Relaxed crystal structures

TaRuSi (P-62m), no spin, relaxed in r2SCAN:
{"group": "P-62m", "cell": {"a": 6.332, "c": 3.777}, "sites": [["Ta", "3f", 0.423, 0, 0], ["Ru", "3g", 0.7516, 0, 0.5], ["Si", "1a", 0, 0, 0], ["Si", "2d", "1/3", "2/3", 0.5]]}
